Relaxed structures from a DFT study of O2 on Se's site in free-standing monolayer 1T-ZrSe2

They can include metastable forms and reference structures, such as a clean host or a free molecule. Learned potentials proposed many of the starting structures, and made any amorphous part.

A slab (O2Se71Zr36, charge +2), relaxed in HSE06:
109
Lattice="22.7534 0 0 -11.3767 19.705 0 0 0 19" pbc="T T F"
Se 1.874 0.901 7.701
Se -0.129 4.526 7.699
Se 5.705 1.03 7.795
Se 20.764 1.02 7.815
Se 3.686 4.384 7.805
Se 7.678 4.408 7.778
Se 9.461 1.109 7.915
Se 18.948 4.378 7.939
Se 11.512 4.457 7.885
Se 1.858 7.698 7.908
Se 5.692 7.707 7.851
Se 9.555 7.719 7.931
Se -3.782 17.394 7.877
Se 13.288 1.126 7.978
Se 17.029 1.112 7.958
Se 15.167 4.4 8.02
Se -1.944 7.679 7.969
Se 13.306 7.68 8.03
Se 17.058 7.657 8.041
Se -3.8 10.903 8.027
Se -0.029 10.942 7.99
Se 15.175 10.929 8.043
Se 3.789 10.965 7.952
Se 7.598 10.984 7.959
Se 11.417 10.985 8.016
Se -5.691 14.125 7.976
Se -1.9 14.188 7.984
Se 1.893 14.219 7.981
Se 5.695 14.237 7.987
Se 9.502 14.257 8.003
Se 13.276 14.27 8.032
Se -7.574 17.479 7.97
Se 0.002 17.494 7.951
Se 3.791 17.511 7.976
Se 7.579 17.485 7.968
Se 11.375 17.593 8.004
Zr 5.717 3.36 9.126
O 2.698 1.685 9.211
Zr 1.578 3.425 9.255
Zr 9.685 3.42 9.257
Zr -3.766 19.551 9.334
Zr -1.828 3.2 9.397
Zr 3.816 6.606 9.37
Zr 7.606 6.626 9.399
Zr 22.652 0.145 9.532
Zr 17.105 3.289 9.533
Zr -0.072 6.666 9.478
Zr 1.91 9.861 9.503
Zr 5.695 9.889 9.493
Zr 9.482 9.894 9.515
Zr 3.794 13.149 9.542
Zr -1.869 16.347 9.53
Zr -5.7 16.356 9.472
Zr 1.898 16.415 9.526
Zr 9.494 16.45 9.537
Zr -7.473 19.699 9.489
Zr 0.001 19.691 9.473
Zr 3.776 19.682 9.532
Zr 7.534 19.698 9.458
Zr 13.355 3.273 9.608
Zr 18.954 6.539 9.569
Zr 15.181 6.575 9.625
Zr 11.418 6.666 9.58
Zr 17.07 9.834 9.629
Zr -1.922 9.883 9.594
Zr 13.295 9.892 9.607
Zr -3.801 13.122 9.581
Zr 0.017 13.111 9.553
Zr 15.167 13.134 9.597
Zr 7.592 13.166 9.559
Zr 11.38 13.164 9.586
Zr 5.688 16.415 9.555
Zr -9.489 16.453 9.584
O -0.029 2.238 9.943
Se 1.879 5.316 10.941
Se 5.699 5.442 10.855
Se 11.261 2.229 11.009
Se 19.058 2.191 11.028
Se -1.84 5.361 11.02
Se 9.438 5.407 10.969
Se 3.801 8.689 11.024
Se 7.577 8.725 11.032
Se -5.615 18.508 11
Se -1.939 18.634 11.015
Se -9.484 18.781 11.022
Se 7.198 2.029 11.114
Se 15.189 2.175 11.125
Se 17.096 5.436 11.143
Se 13.255 5.474 11.142
Se 0.036 8.715 11.098
Se 11.342 8.771 11.139
Se -1.874 12.027 11.144
Se 1.909 12.019 11.102
Se 5.69 12.019 11.093
Se 9.474 12.049 11.118
Se -3.779 15.311 11.093
Se 0.002 15.328 11.105
Se 3.783 15.327 11.106
Se -7.578 15.35 11.116
Se 7.597 15.351 11.114
Se 11.375 15.381 11.135
Se 1.859 18.622 11.081
Se 5.696 18.629 11.086
Se 9.495 18.705 11.073
Se -3.774 8.716 11.153
Se 15.165 8.757 11.182
Se -5.686 12.046 11.16
Se 13.263 12.058 11.165
Se 4.842 2.035 11.301

A slab (O2Se71Zr36, charge +1, net moment 1 μB), relaxed in HSE06:
109
Lattice="22.7534 0 0 -11.3767 19.705 0 0 0 19" pbc="T T F"
Se 1.869 0.904 7.718
Se -0.136 4.514 7.694
Se 5.696 1.026 7.806
Se 20.754 1.013 7.819
Se 3.679 4.375 7.802
Se 7.67 4.4 7.774
Se 5.684 7.701 7.838
Se 9.452 1.105 7.914
Se 11.497 4.447 7.876
Se 18.94 4.366 7.935
Se 1.852 7.688 7.89
Se 9.542 7.713 7.915
Se 3.783 10.96 7.927
Se 7.591 10.978 7.945
Se -3.793 17.392 7.874
Se -0.005 17.494 7.935
Se 13.281 1.115 7.963
Se 17.021 1.103 7.954
Se 15.158 4.389 8.004
Se 17.047 7.648 8.026
Se -1.954 7.67 7.953
Se 13.296 7.674 8.017
Se -3.812 10.899 8.009
Se -0.036 10.936 7.966
Se 15.162 10.926 8.035
Se 11.405 10.981 8.005
Se -5.704 14.124 7.972
Se -1.909 14.185 7.965
Se 1.888 14.217 7.958
Se 5.691 14.233 7.964
Se 9.491 14.257 7.999
Se 13.266 14.268 8.032
Se -7.582 17.477 7.979
Se 3.785 17.507 7.963
Se 7.572 17.482 7.962
Se 11.368 17.591 8.013
Zr 5.71 3.367 9.129
O 2.697 1.682 9.226
Zr 1.567 3.416 9.256
Zr 9.677 3.412 9.261
Zr -3.763 19.546 9.336
Zr -1.842 3.193 9.397
Zr 3.809 6.608 9.36
Zr 7.606 6.627 9.392
Zr 22.635 0.139 9.537
Zr 17.09 3.274 9.535
Zr -0.081 6.663 9.462
Zr 1.908 9.865 9.478
Zr 5.697 9.888 9.472
Zr 9.476 9.894 9.511
Zr 0.019 13.11 9.526
Zr 3.801 13.15 9.519
Zr -5.706 16.347 9.475
Zr -1.866 16.345 9.514
Zr 1.903 16.41 9.509
Zr 5.682 16.412 9.547
Zr 9.476 16.442 9.546
Zr -7.478 19.689 9.501
Zr 0.007 19.687 9.468
Zr 3.776 19.677 9.527
Zr 7.521 19.686 9.469
Zr 13.345 3.266 9.593
Zr 18.937 6.53 9.556
Zr 15.164 6.56 9.614
Zr 11.407 6.659 9.562
Zr 17.053 9.824 9.616
Zr -1.931 9.878 9.571
Zr 13.277 9.881 9.603
Zr -3.807 13.115 9.565
Zr 15.152 13.124 9.596
Zr 7.582 13.162 9.551
Zr 11.361 13.155 9.586
Zr 13.249 16.443 9.593
O -0.037 2.236 9.95
Se 1.871 5.318 10.933
Se 5.693 5.443 10.851
Se 11.26 2.225 11.011
Se 19.051 2.192 11.032
Se -1.845 5.362 11.011
Se 9.436 5.411 10.966
Se 3.794 8.691 11.007
Se 7.569 8.725 11.028
Se -5.616 18.501 11.004
Se -1.938 18.625 11.012
Se -9.492 18.779 11.031
Se 7.2 2.024 11.113
Se 15.184 2.174 11.123
Se 17.091 5.436 11.136
Se 13.252 5.47 11.137
Se -3.777 8.713 11.135
Se 0.029 8.715 11.077
Se 11.341 8.763 11.135
Se -5.687 12.038 11.149
Se -1.875 12.021 11.121
Se 1.905 12.014 11.081
Se 5.683 12.016 11.082
Se 9.468 12.044 11.123
Se -7.581 15.34 11.117
Se -3.777 15.302 11.083
Se 0.001 15.317 11.087
Se 3.777 15.322 11.099
Se 7.591 15.346 11.115
Se 11.369 15.374 11.144
Se 1.858 18.614 11.076
Se 5.689 18.622 11.099
Se 9.487 18.698 11.082
Se 15.16 8.751 11.175
Se 13.259 12.051 11.162
Se 4.844 2.035 11.306

A slab (O2Se71Zr36, net moment 2 μB), relaxed in HSE06:
109
Lattice="22.7534 0 0 -11.3767 19.705 0 0 0 19" pbc="T T F"
Se 9.471 7.657 7.722
Se 13.287 7.67 7.748
Se 11.39 10.956 7.748
Se 11.374 4.342 7.773
Se 3.764 4.364 7.775
Se 7.576 4.351 7.76
Se 15.164 4.37 7.815
Se 5.659 7.669 7.762
Se 7.551 10.962 7.774
Se 15.218 10.975 7.82
Se 9.47 14.231 7.815
Se 1.831 1.002 7.907
Se 5.67 1.045 7.853
Se 9.494 1.039 7.861
Se 13.335 1.028 7.925
Se 20.786 1.055 7.887
Se -0.114 4.369 7.909
Se -1.91 7.662 7.933
Se 1.844 7.671 7.855
Se 17.137 7.65 7.857
Se -3.754 10.962 7.911
Se -0.02 10.967 7.93
Se 3.751 10.986 7.862
Se -5.656 14.256 7.911
Se 5.662 14.318 7.925
Se 13.297 14.298 7.855
Se -7.592 17.504 7.929
Se -3.784 17.488 7.93
Se 19.095 4.286 8.034
Se -1.881 14.24 7.952
Se 1.887 14.27 7.963
Se 0.029 17.487 7.963
Se 3.825 17.535 8.037
Se 11.362 17.677 8.031
Se 17.205 1.013 8.11
Se 7.584 17.678 8.108
Zr 5.646 3.283 9.319
Zr 9.472 3.274 9.343
Zr 3.77 6.532 9.323
Zr 7.568 6.559 9.286
Zr 11.375 6.563 9.283
Zr 15.182 6.565 9.336
Zr 5.675 9.851 9.346
Zr 9.475 9.853 9.284
Zr 13.279 9.857 9.306
Zr 11.38 13.15 9.337
Zr 7.562 0.003 9.447
Zr 1.778 3.216 9.394
Zr 13.284 3.277 9.375
Zr 17.084 3.288 9.419
Zr -5.674 9.839 9.414
Zr 1.887 9.832 9.447
Zr -7.589 13.156 9.413
Zr 7.585 13.15 9.375
Zr 9.494 16.436 9.418
Zr 3.717 0.027 9.45
Zr 11.398 0.002 9.472
Zr -0.014 6.489 9.454
Zr 18.984 6.492 9.498
Zr -1.891 9.819 9.513
Zr -3.793 13.136 9.499
Zr 0.008 13.135 9.525
Zr 3.805 13.153 9.473
Zr -5.715 16.441 9.511
Zr -1.893 16.428 9.525
Zr 13.217 16.479 9.494
Zr 15.254 0.029 9.61
Zr 1.933 16.442 9.58
Zr 5.756 16.48 9.609
Zr 22.581 0.244 9.81
Zr 20.981 3.012 9.811
Zr 19.24 0.161 9.954
O 0.217 2.313 10.23
O 20.94 1.142 10.683
Se 7.569 2.238 10.93
Se 5.699 5.478 10.884
Se 9.474 5.498 10.866
Se 13.24 5.511 10.893
Se 3.826 8.721 10.932
Se 7.602 8.739 10.867
Se 11.366 8.751 10.854
Se 15.13 8.763 10.917
Se 9.497 11.996 10.894
Se 13.258 12.006 10.917
Se 3.785 2.24 10.958
Se 11.35 2.239 10.959
Se 15.089 2.27 11.04
Se 1.937 5.44 10.96
Se 16.989 5.555 10.993
Se 0.025 8.741 11.029
Se -3.82 8.757 11.032
Se -5.719 12.025 11.001
Se 1.921 12.016 11.038
Se 5.719 11.995 10.96
Se 7.615 15.218 11.038
Se 11.409 15.22 10.991
Se -7.601 15.303 11.029
Se -5.692 18.64 11.027
Se -1.906 18.644 11.038
Se -1.855 5.455 11.099
Se -1.903 12.037 11.067
Se -3.801 15.323 11.066
Se -0.009 15.321 11.097
Se 3.805 15.288 11.107
Se 1.869 18.639 11.107
Se -9.476 18.654 11.096
Se 5.703 18.618 11.221
Se 18.653 2.466 11.278
Se 9.568 18.204 11.277

A slab (O2Se71Zr36, charge -1, net moment 1 μB), relaxed in HSE06:
109
Lattice="22.7534 0 0 -11.3767 19.705 0 0 0 19" pbc="T T F"
Se 20.758 1.017 7.597
Se -0.046 4.429 7.604
Se 1.99 0.992 7.667
Se 17.018 1.087 7.749
Se 18.948 4.348 7.71
Se 7.677 4.403 7.695
Se -1.914 7.663 7.743
Se 1.916 7.651 7.732
Se 5.672 7.666 7.716
Se 9.529 7.694 7.732
Se 3.773 10.947 7.742
Se 7.582 10.972 7.734
Se 7.561 17.481 7.743
Se 11.367 17.555 7.745
Se 9.435 1.102 7.812
Se 13.259 1.105 7.791
Se 3.739 4.292 7.81
Se 11.423 4.406 7.758
Se 15.145 4.373 7.788
Se 17.056 7.646 7.777
Se 13.289 7.664 7.788
Se -3.797 10.932 7.786
Se -0.009 10.932 7.767
Se 15.172 10.945 7.781
Se 11.396 10.973 7.762
Se -5.696 14.213 7.778
Se -1.904 14.211 7.781
Se 1.88 14.22 7.77
Se 5.675 14.23 7.754
Se 9.48 14.254 7.762
Se 13.268 14.269 7.782
Se -3.801 17.468 7.763
Se -0.021 17.5 7.774
Se 3.771 17.507 7.767
Se 5.631 1.094 7.874
Se -7.597 17.665 7.904
Zr -0.022 0.144 9.23
Zr -1.778 3.185 9.186
Zr 5.773 3.423 9.158
Zr 9.611 3.377 9.245
Zr -0.004 6.508 9.244
Zr 17.108 3.265 9.307
Zr 18.971 6.523 9.29
Zr 3.779 6.553 9.31
Zr 7.613 6.662 9.264
Zr -5.68 9.841 9.347
Zr -1.895 9.828 9.341
Zr 1.895 9.831 9.319
Zr 5.687 9.873 9.277
Zr 9.487 9.908 9.294
Zr 13.278 9.88 9.344
Zr 0.007 13.11 9.338
Zr 3.798 13.136 9.323
Zr 7.581 13.159 9.325
Zr 11.371 13.189 9.334
Zr 15.15 13.151 9.336
Zr -5.774 16.43 9.319
Zr 1.9 16.41 9.331
Zr 5.686 16.412 9.338
Zr -9.477 16.515 9.321
Zr 9.491 16.454 9.323
Zr -3.813 19.583 9.295
Zr -0.011 19.684 9.323
Zr 3.781 19.68 9.338
Zr 7.564 19.684 9.268
Zr 1.726 3.073 9.354
Zr 13.331 3.265 9.394
Zr 11.402 6.635 9.364
Zr 15.177 6.56 9.367
Zr -3.805 13.135 9.357
Zr -1.894 16.369 9.366
Zr 3.758 0.332 9.711
O -0.092 2.15 9.862
O 2.856 1.967 10.449
Se 19.045 2.188 10.817
Se -1.861 5.354 10.805
Se 1.867 5.381 10.819
Se 5.743 5.54 10.816
Se 9.501 18.685 10.834
Se 11.323 2.203 10.899
Se 15.197 2.181 10.917
Se 17.101 5.446 10.888
Se 9.481 5.487 10.858
Se 13.282 5.485 10.926
Se -3.786 8.706 10.885
Se 0.006 8.699 10.855
Se 3.806 8.738 10.864
Se 7.592 8.782 10.859
Se 11.368 8.79 10.907
Se 15.17 8.76 10.912
Se -5.703 12.033 10.903
Se -1.893 12.016 10.899
Se 1.903 12.017 10.89
Se 5.695 12.032 10.878
Se 9.481 12.057 10.889
Se 13.265 12.059 10.902
Se -7.619 15.336 10.905
Se -3.805 15.305 10.899
Se 0.006 15.305 10.908
Se 3.788 15.317 10.902
Se 7.593 15.343 10.893
Se 11.363 15.356 10.896
Se -5.642 18.532 10.941
Se -1.896 18.589 10.896
Se 1.882 18.605 10.902
Se 5.699 18.616 10.887
Se -9.624 18.673 10.92
Se 7.615 2.055 11.063
Se 5.271 2.134 11.403

A slab (O2Se71Zr36, net moment 2 μB), relaxed in HSE06:
109
Lattice="22.7534 0 0 -11.3767 19.705 0 0 0 19" pbc="T T F"
Se 1.872 0.909 7.72
Se -0.132 4.517 7.691
Se 5.698 1.032 7.812
Se 20.754 1.015 7.805
Se 3.678 4.379 7.805
Se 7.666 4.401 7.777
Se 5.68 7.702 7.835
Se 9.449 1.108 7.912
Se 17.02 1.104 7.937
Se 11.492 4.445 7.865
Se 18.943 4.366 7.923
Se -1.95 7.672 7.94
Se 1.853 7.691 7.895
Se 9.536 7.714 7.906
Se 3.78 10.96 7.921
Se 7.589 10.978 7.928
Se -5.7 14.131 7.946
Se -1.907 14.189 7.95
Se 1.886 14.217 7.94
Se 5.687 14.235 7.948
Se -3.79 17.398 7.864
Se -0.006 17.496 7.924
Se 3.783 17.506 7.947
Se 7.568 17.486 7.942
Se 13.277 1.114 7.951
Se 15.159 4.39 7.987
Se 13.293 7.676 7.99
Se 17.051 7.651 8.005
Se -3.807 10.903 7.986
Se -0.029 10.938 7.957
Se 15.163 10.93 8.003
Se 11.401 10.985 7.978
Se 9.487 14.259 7.97
Se 13.266 14.275 8.003
Se -7.578 17.486 7.966
Se 11.367 17.598 7.993
Zr 5.707 3.375 9.136
O 2.704 1.687 9.225
Zr 1.564 3.416 9.259
Zr 9.677 3.415 9.262
Zr -3.761 19.542 9.337
Zr 20.906 3.196 9.387
Zr 3.81 6.619 9.369
Zr 7.609 6.636 9.393
Zr 22.626 0.136 9.524
Zr 17.087 3.279 9.521
Zr 18.937 6.541 9.547
Zr -0.083 6.668 9.464
Zr 11.412 6.667 9.549
Zr 1.905 9.867 9.484
Zr 5.696 9.896 9.471
Zr 9.478 9.898 9.5
Zr -3.805 13.107 9.546
Zr 0.018 13.105 9.52
Zr 3.8 13.142 9.51
Zr 7.58 13.155 9.532
Zr -5.706 16.336 9.462
Zr -1.867 16.337 9.5
Zr 1.903 16.397 9.497
Zr 5.68 16.403 9.527
Zr 9.473 16.432 9.522
Zr -7.477 19.687 9.499
Zr 0.01 19.68 9.461
Zr 3.775 19.674 9.511
Zr 7.515 19.681 9.456
Zr 13.345 3.271 9.577
Zr 15.166 6.572 9.593
Zr 17.052 9.831 9.593
Zr -1.931 9.88 9.56
Zr 13.277 9.884 9.578
Zr 15.152 13.12 9.566
Zr 11.363 13.153 9.559
Zr 13.248 16.439 9.568
O -0.04 2.233 9.944
Se 1.868 5.316 10.938
Se 5.696 5.444 10.857
Se 11.266 2.223 11.003
Se 19.048 2.19 11.02
Se -1.852 5.359 11.004
Se 9.439 5.415 10.964
Se 3.796 8.692 11.015
Se 7.575 8.728 11.025
Se -5.617 18.493 10.998
Se -1.935 18.619 11.008
Se -9.497 18.775 11.02
Se 7.206 2.022 11.115
Se 15.183 2.172 11.107
Se 17.085 5.436 11.125
Se 13.255 5.469 11.119
Se -3.783 8.712 11.123
Se 0.026 8.714 11.082
Se 11.346 8.763 11.124
Se -5.692 12.035 11.129
Se -1.879 12.017 11.118
Se 1.904 12.014 11.081
Se 5.685 12.018 11.084
Se 9.473 12.044 11.107
Se 13.258 12.049 11.142
Se -7.585 15.333 11.098
Se -3.777 15.295 11.071
Se 0 15.315 11.08
Se 3.781 15.321 11.09
Se 7.592 15.343 11.098
Se 11.369 15.371 11.123
Se 1.861 18.61 11.067
Se 5.687 18.619 11.084
Se 9.483 18.692 11.069
Se 15.162 8.751 11.156
Se 4.848 2.03 11.309

A slab (O2Se71Zr36, charge +2), relaxed in rev-vdW-DF2:
109
Lattice="22.6628 0 0 -11.3314 19.6266 0 0 0 19" pbc="T T F"
Se 1.836 0.827 7.705
Se -0.151 4.512 7.725
Se 5.684 1.011 7.76
Se 3.646 4.408 7.763
Se 7.633 4.399 7.755
Se 5.664 7.684 7.846
Se 20.686 1.027 7.851
Se 9.442 1.091 7.872
Se 11.438 4.427 7.921
Se 1.824 7.679 7.917
Se 9.518 7.686 7.949
Se -3.772 17.3 7.864
Se 0.002 17.41 7.936
Se 13.239 1.13 7.982
Se 16.96 1.118 7.981
Se 18.859 4.365 7.987
Se -1.958 7.64 8.009
Se -0.051 10.895 8.01
Se 3.765 10.918 7.956
Se 7.571 10.937 7.97
Se -5.678 14.037 8.004
Se -1.904 14.117 7.994
Se 1.877 14.15 7.981
Se 5.675 14.181 7.99
Se 9.474 14.194 8.027
Se -7.552 17.371 7.968
Se 3.779 17.445 7.975
Se 7.557 17.417 7.981
Se 11.341 17.521 8.03
Se 15.093 4.383 8.062
Se 13.247 7.637 8.077
Se 16.977 7.621 8.096
Se -3.797 10.84 8.067
Se 11.377 10.935 8.055
Se 15.105 10.872 8.094
Se 13.224 14.204 8.072
Zr 5.66 3.335 9.082
O 2.737 1.712 9.179
Zr 1.585 3.433 9.279
Zr 9.586 3.377 9.295
Zr -3.732 19.478 9.311
Zr 3.796 6.591 9.385
Zr 7.556 6.589 9.42
Zr 18.838 0 9.49
Zr -1.825 3.193 9.467
Zr -0.081 6.652 9.527
Zr 1.899 9.821 9.537
Zr 5.672 9.857 9.516
Zr -5.679 16.308 9.491
Zr -1.863 16.27 9.549
Zr 1.89 16.348 9.536
Zr -7.449 19.609 9.484
Zr 0.002 19.601 9.471
Zr 22.576 0.138 9.6
Zr 17.023 3.277 9.602
Zr 18.871 6.512 9.647
Zr 11.351 6.62 9.634
Zr 9.437 9.839 9.559
Zr -3.799 13.076 9.63
Zr 0.015 13.052 9.589
Zr 3.778 13.099 9.559
Zr 7.564 13.113 9.588
Zr 11.325 13.102 9.648
Zr 5.666 16.35 9.579
Zr -9.447 16.364 9.648
Zr 9.456 16.392 9.578
Zr 3.762 19.603 9.562
Zr 13.271 3.251 9.656
Zr 15.1 6.541 9.7
Zr 13.232 9.847 9.682
Zr 16.993 9.784 9.704
Zr -1.925 9.854 9.656
Zr 15.108 13.076 9.667
O -0.01 2.232 10.013
Se 5.656 5.406 10.878
Se 1.886 5.299 10.993
Se 9.363 5.368 11.022
Se -5.569 18.438 11.029
Se -1.934 18.567 11.036
Se 7.228 2.039 11.08
Se 11.18 2.19 11.054
Se 18.974 2.173 11.105
Se -1.831 5.341 11.104
Se 3.783 8.655 11.071
Se 7.529 8.68 11.082
Se 5.659 11.97 11.139
Se -3.752 15.254 11.148
Se 0.003 15.274 11.148
Se 3.764 15.265 11.145
Se 1.84 18.538 11.117
Se 5.667 18.55 11.136
Se 9.45 18.619 11.139
Se -9.418 18.719 11.086
Se 15.104 2.151 11.191
Se 13.177 5.435 11.223
Se 17.017 5.401 11.237
Se -3.762 8.682 11.245
Se 0.045 8.681 11.169
Se 11.271 8.721 11.215
Se -5.661 12.002 11.245
Se -1.859 11.981 11.217
Se 1.903 11.978 11.153
Se 9.42 11.996 11.185
Se -7.535 15.295 11.187
Se 7.558 15.287 11.165
Se 11.325 15.321 11.208
Se 4.809 2.032 11.295
Se 15.094 8.712 11.278
Se 13.201 12.003 11.253

A slab (O2Se71Zr36), relaxed in rev-vdW-DF2:
109
Lattice="22.6628 0 0 -11.3314 19.6266 0 0 0 19" pbc="T T F"
Se 20.694 1.023 7.575
Se -0.043 4.413 7.597
Se 1.995 0.995 7.669
Se 16.953 1.09 7.715
Se 18.875 4.34 7.683
Se 7.63 4.378 7.689
Se 11.371 4.384 7.743
Se -1.905 7.638 7.728
Se 1.904 7.625 7.726
Se 5.646 7.628 7.703
Se 9.487 7.653 7.713
Se 3.749 10.901 7.729
Se 7.551 10.924 7.704
Se 11.355 10.926 7.727
Se 15.117 10.903 7.748
Se 5.649 14.175 7.73
Se 9.449 14.198 7.721
Se 13.224 14.216 7.746
Se 3.756 17.437 7.74
Se 7.536 17.412 7.707
Se 11.332 17.493 7.715
Se 9.399 1.087 7.784
Se 13.205 1.105 7.767
Se 3.712 4.285 7.789
Se 15.083 4.361 7.763
Se 13.236 7.63 7.759
Se 16.992 7.621 7.751
Se -3.774 10.891 7.767
Se -0.012 10.89 7.759
Se -5.665 14.155 7.753
Se -1.894 14.158 7.77
Se 1.868 14.159 7.755
Se -3.776 17.405 7.754
Se -0.024 17.423 7.758
Se 5.605 1.078 7.865
Se -7.559 17.6 7.874
Zr -0.008 0.145 9.244
Zr -1.778 3.191 9.199
Zr 5.728 3.402 9.165
Zr 7.551 19.62 9.236
Zr 17.047 3.264 9.293
Zr 9.553 3.352 9.253
Zr -0.012 6.492 9.252
Zr 3.751 6.523 9.331
Zr 18.898 6.51 9.292
Zr 7.572 6.63 9.273
Zr -5.649 9.809 9.341
Zr 1.876 9.788 9.336
Zr 5.653 9.829 9.27
Zr 13.24 9.847 9.324
Zr 9.457 9.866 9.272
Zr -7.565 13.105 9.329
Zr 3.772 13.085 9.323
Zr 7.555 13.108 9.3
Zr 11.338 13.145 9.309
Zr 1.882 16.346 9.329
Zr -9.429 16.449 9.311
Zr -5.747 16.371 9.309
Zr 5.672 16.355 9.323
Zr 9.468 16.397 9.301
Zr -3.793 19.52 9.311
Zr -0.018 19.6 9.315
Zr 3.77 19.605 9.319
Zr 1.721 3.084 9.372
Zr 13.278 3.256 9.389
Zr 15.124 6.544 9.357
Zr 11.36 6.606 9.362
Zr -1.89 9.796 9.355
Zr -3.795 13.086 9.361
Zr -0.005 13.056 9.355
Zr -1.9 16.3 9.384
Zr 3.762 0.319 9.733
O -0.093 2.146 9.902
O 2.866 1.976 10.49
Se 18.956 2.175 10.829
Se -1.865 5.337 10.834
Se 5.71 5.512 10.848
Se 9.455 18.603 10.842
Se 11.278 2.185 10.909
Se 15.13 2.166 10.921
Se 1.856 5.365 10.857
Se 17.025 5.422 10.902
Se 9.437 5.461 10.875
Se 13.226 5.462 10.935
Se -3.782 8.673 10.911
Se 0 8.663 10.891
Se 3.794 8.71 10.891
Se 7.559 8.748 10.865
Se 15.103 8.728 10.92
Se 11.315 8.758 10.907
Se -5.687 11.986 10.922
Se -1.891 11.968 10.933
Se 1.896 11.973 10.917
Se 5.675 11.984 10.88
Se 9.438 12.006 10.88
Se 13.206 12.008 10.906
Se -3.794 15.24 10.929
Se 0.009 15.248 10.935
Se -7.591 15.274 10.918
Se 3.776 15.256 10.905
Se 7.562 15.277 10.887
Se 11.314 15.287 10.899
Se -1.877 18.517 10.926
Se 1.876 18.529 10.909
Se 5.678 18.543 10.879
Se -9.582 18.585 10.942
Se -5.606 18.437 10.977
Se 7.637 2.061 11.087
Se 5.242 2.11 11.425

A slab (O2Se71Zr36, charge -1, net moment 1 μB), relaxed in rev-vdW-DF2:
109
Lattice="22.6628 0 0 -11.3314 19.6266 0 0 0 19" pbc="T T F"
Se 7.551 4.334 7.731
Se 3.757 4.35 7.728
Se 5.639 7.645 7.73
Se 9.438 7.63 7.696
Se 13.242 7.642 7.737
Se 11.35 10.919 7.736
Se 5.65 1.034 7.826
Se 9.457 1.03 7.846
Se 11.331 4.322 7.755
Se 15.103 4.354 7.805
Se 1.831 7.649 7.827
Se 17.066 7.623 7.85
Se 3.73 10.948 7.846
Se 7.519 10.924 7.754
Se 15.161 10.934 7.815
Se 9.433 14.176 7.804
Se 13.246 14.241 7.848
Se 1.818 0.989 7.872
Se 13.28 1.022 7.913
Se 20.7 1.051 7.88
Se -0.124 4.353 7.873
Se -1.91 7.642 7.918
Se -3.741 10.922 7.911
Se -0.026 10.927 7.923
Se -5.632 14.198 7.91
Se -1.877 14.182 7.95
Se 5.635 14.262 7.912
Se -7.558 17.425 7.917
Se -3.77 17.413 7.922
Se 19.017 4.272 8.018
Se 1.873 14.214 7.956
Se 0.025 17.415 7.956
Se 3.802 17.462 8.025
Se 11.319 17.605 8.017
Se 17.129 1.007 8.091
Se 7.547 17.605 8.09
Zr 5.632 3.272 9.301
Zr 9.441 3.261 9.343
Zr 3.76 6.515 9.301
Zr 7.54 6.535 9.276
Zr 11.33 6.54 9.28
Zr 5.656 9.819 9.342
Zr 9.439 9.816 9.279
Zr 13.226 9.817 9.317
Zr 3.704 0.027 9.436
Zr 1.793 3.214 9.357
Zr 13.235 3.265 9.385
Zr 17.014 3.274 9.418
Zr -0.013 6.461 9.438
Zr 15.12 6.538 9.356
Zr -5.653 9.802 9.433
Zr -7.559 13.102 9.432
Zr 7.554 13.103 9.383
Zr 11.332 13.097 9.354
Zr 9.452 16.37 9.416
Zr 7.532 0.003 9.453
Zr 11.351 0.003 9.481
Zr 18.902 6.472 9.505
Zr -1.883 9.779 9.531
Zr 1.879 9.792 9.453
Zr -3.777 13.083 9.52
Zr 0.008 13.083 9.541
Zr 3.788 13.1 9.48
Zr -5.691 16.376 9.529
Zr -1.886 16.364 9.54
Zr 13.166 16.406 9.505
Zr 15.188 0.029 9.616
Zr 1.925 16.377 9.594
Zr 5.729 16.411 9.615
Zr 22.503 0.235 9.814
Zr 20.897 3.015 9.815
Zr 19.151 0.154 9.956
O 0.23 2.314 10.236
O 20.853 1.136 10.705
Se 7.531 2.237 10.944
Se 5.676 5.459 10.887
Se 9.433 5.48 10.881
Se 13.18 5.49 10.92
Se 3.814 8.676 10.944
Se 7.572 8.702 10.88
Se 11.313 8.714 10.875
Se 9.455 11.943 10.918
Se 3.767 2.242 10.957
Se 11.297 2.233 10.986
Se 1.937 5.414 10.957
Se 16.922 5.537 11.024
Se 15.065 8.731 10.951
Se 5.694 11.941 10.985
Se -5.698 11.977 11.04
Se 13.203 11.955 10.95
Se 11.366 15.16 11.023
Se 15.023 2.26 11.068
Se -1.841 5.436 11.117
Se -3.805 8.72 11.066
Se 0.03 8.697 11.052
Se -1.894 11.988 11.104
Se 1.915 11.964 11.068
Se -7.571 15.243 11.065
Se 3.788 15.225 11.137
Se 7.579 15.154 11.066
Se -3.786 15.266 11.103
Se -0.011 15.26 11.13
Se -9.434 18.587 11.116
Se -5.675 18.577 11.051
Se -1.903 18.576 11.068
Se 1.858 18.568 11.137
Se 5.676 18.543 11.245
Se 18.566 2.461 11.304
Se 9.525 18.12 11.304
